Relaxed structures: P-6m2 LiPd(10-10) on Fm-3m Cu(100)

6 cells of LiPd(10-10) on 10 of Cu(100), with [1-210] along [01-2]; the film is strained by −3.3% and −3.6% in the plane and +2.9% along its normal. The learned potential PET-MAD placed the film on the substrate, for up to three pairs of terminations. DFT then relaxed up to 6 Å on each side of the interface, with the rest of the substrate held and the rest of the film rigid, and the same atoms of each slab alone.

The interface (70 Cu, 30 Li and 30 Pd atoms), relaxed in r2SCAN+rVV10:
130
Lattice="2.5239 7.5718 0 -7.5718 2.5239 0 0 0 38.4" pbc="T T F"
Cu -5.048 2.523 7.588
Cu -2.524 2.523 7.588
Cu 0 2.523 7.588
Cu -5.048 5.047 7.588
Cu -2.524 5.047 7.588
Cu 0 5.047 7.588
Cu -5.048 7.571 7.588
Cu -2.524 7.57 7.588
Cu 0 7.57 7.588
Cu 2.524 7.571 7.588
Cu -1.263 1.261 9.306
Cu -6.311 3.785 9.306
Cu -3.787 3.785 9.306
Cu -1.263 3.784 9.306
Cu 1.261 3.784 9.306
Cu -3.787 6.308 9.306
Cu -1.263 6.308 9.306
Cu 1.261 6.308 9.306
Cu -3.787 8.832 9.306
Cu -1.263 8.832 9.306
Cu 0.001 0.001 11.084
Cu -5.047 2.525 11.084
Cu -2.523 2.525 11.084
Cu 0.001 2.525 11.084
Cu -5.047 5.049 11.084
Cu -2.523 5.049 11.084
Cu 0.001 5.049 11.084
Cu -5.047 7.573 11.084
Cu -2.523 7.573 11.084
Cu 0.001 7.573 11.084
Cu -3.786 1.262 12.837
Cu -1.262 1.262 12.837
Cu -6.31 3.786 12.837
Cu -3.786 3.786 12.837
Cu -1.262 3.786 12.837
Cu 1.262 3.786 12.837
Cu -3.786 6.31 12.837
Cu -1.262 6.31 12.837
Cu 1.262 6.31 12.837
Cu -3.786 8.834 12.837
Cu -5.04 2.526 14.634
Cu -5.055 5.044 14.634
Cu -0.001 5.04 14.635
Cu -2.509 5.059 14.648
Cu -5.063 7.561 14.633
Cu -2.508 7.583 14.632
Cu 0.001 7.581 14.636
Cu 2.511 7.56 14.649
Cu -2.519 2.534 14.65
Cu -0.004 2.514 14.65
Cu -6.305 3.752 16.431
Cu -3.789 3.816 16.429
Cu 1.214 6.241 16.448
Cu -3.79 6.329 16.394
Cu -1.215 6.379 16.448
Cu -3.78 8.814 16.398
Cu -1.294 1.238 16.455
Cu -3.776 1.313 16.476
Cu -1.226 3.816 16.458
Cu -6.321 6.26 16.474
Cu -2.49 5.233 18.094
Cu -5.089 9.915 18.093
Cu -0.01 2.381 18.187
Cu -2.506 2.671 18.183
Cu -5.017 7.427 18.187
Cu -2.551 7.713 18.197
Cu -5.131 2.584 18.279
Cu -4.966 4.978 18.264
Cu -0.023 4.998 18.377
Cu 0.026 7.631 18.36
Pd -3.663 1.73 20.168
Pd -6.39 5.855 20.161
Pd 1.615 5.965 20.194
Pd -1.556 6.662 20.192
Pd -7.207 3.297 20.255
Pd -2.768 4.262 20.266
Li -1.22 2.51 20.61
Li -4.06 6.381 20.566
Li -3.447 8.735 20.618
Li -4.998 3.804 20.944
Li -0.431 4.824 21.14
Li 0.502 7.81 21.119
Pd 0.644 1.991 22.602
Pd -3.093 3.057 22.607
Pd -2.327 5.629 22.606
Pd -5.995 6.998 22.587
Pd -1.497 8.145 22.592
Pd -5.179 9.52 22.603
Li -5.427 2.539 23.395
Li -4.596 5.033 23.407
Li 0.038 6.31 23.409
Li -1.639 1.256 23.516
Li -0.809 3.794 23.514
Li -3.749 7.574 23.46
Pd -3.561 1.865 25.041
Pd -7.301 3.181 25.037
Pd -2.719 4.391 25.039
Pd -6.462 5.708 25.039
Pd -1.86 6.91 25.038
Pd -5.638 8.234 25.036
Li -1.225 2.524 25.961
Li -5.011 3.786 25.961
Li -0.384 5.048 25.961
Li -4.169 6.31 25.961
Li 0.458 7.572 25.961
Li -3.328 8.834 25.961
Pd -3.115 3.155 27.492
Pd -6.901 4.417 27.492
Pd -2.274 5.679 27.492
Pd -6.06 6.941 27.492
Pd -1.432 8.203 27.492
Pd -5.218 9.465 27.492
Li -1.64 1.27 28.438
Li -5.426 2.532 28.438
Li -0.799 3.794 28.438
Li -4.585 5.056 28.438
Li 0.042 6.318 28.438
Li -3.744 7.58 28.438
Pd -3.538 1.887 29.927
Pd -7.324 3.149 29.927
Pd -2.697 4.411 29.927
Pd -6.483 5.673 29.927
Pd -1.855 6.935 29.927
Pd -5.641 8.197 29.927
Li -1.227 2.519 30.993
Li -5.013 3.781 30.993
Li -0.386 5.043 30.993
Li -4.172 6.305 30.993
Li 0.456 7.567 30.993
Li -3.33 8.829 30.993

The strained slab of P-6m2 LiPd(10-10) alone (30 Li and 30 Pd atoms), relaxed in r2SCAN+rVV10:
60
Lattice="2.5239 7.5718 0 -7.5718 2.5239 0 0 0 24" pbc="T T F"
Pd -3.535 1.893 6.585
Pd -7.321 3.154 6.585
Pd -2.694 4.416 6.585
Pd -6.479 5.678 6.585
Pd -1.853 6.941 6.585
Pd -5.638 8.202 6.585
Li -1.221 2.524 7.212
Li -5.007 3.786 7.212
Li -0.38 5.048 7.212
Li -4.166 6.309 7.212
Li 0.461 7.571 7.211
Li -3.325 8.833 7.213
Pd -3.114 3.154 8.964
Pd -6.9 4.416 8.964
Pd -2.272 5.678 8.964
Pd -6.058 6.94 8.964
Pd -1.431 8.202 8.964
Pd -5.217 9.464 8.964
Li -1.642 1.261 9.803
Li -5.428 2.523 9.803
Li -0.8 3.785 9.802
Li -4.586 5.047 9.803
Li 0.041 6.309 9.803
Li -3.745 7.571 9.803
Pd -3.534 1.892 11.404
Pd -7.32 3.154 11.404
Pd -2.693 4.416 11.404
Pd -6.479 5.678 11.404
Pd -1.852 6.94 11.404
Pd -5.638 8.202 11.404
Li -1.221 2.523 12.313
Li -5.007 3.784 12.313
Li -0.38 5.046 12.313
Li -4.166 6.308 12.313
Li 0.461 7.57 12.313
Li -3.324 8.832 12.313
Pd -3.111 3.154 13.845
Pd -6.897 4.415 13.845
Pd -2.27 5.677 13.845
Pd -6.056 6.939 13.845
Pd -1.429 8.201 13.845
Pd -5.215 9.463 13.845
Li -1.637 1.268 14.79
Li -5.423 2.53 14.79
Li -0.795 3.792 14.79
Li -4.581 5.054 14.79
Li 0.046 6.316 14.79
Li -3.74 7.578 14.79
Pd -3.534 1.886 16.279
Pd -7.32 3.148 16.279
Pd -2.693 4.41 16.279
Pd -6.479 5.672 16.279
Pd -1.852 6.934 16.279
Pd -5.638 8.196 16.279
Li -1.223 2.518 17.346
Li -5.009 3.78 17.346
Li -0.382 5.042 17.346
Li -4.168 6.304 17.346
Li 0.459 7.566 17.346
Li -3.327 8.828 17.346
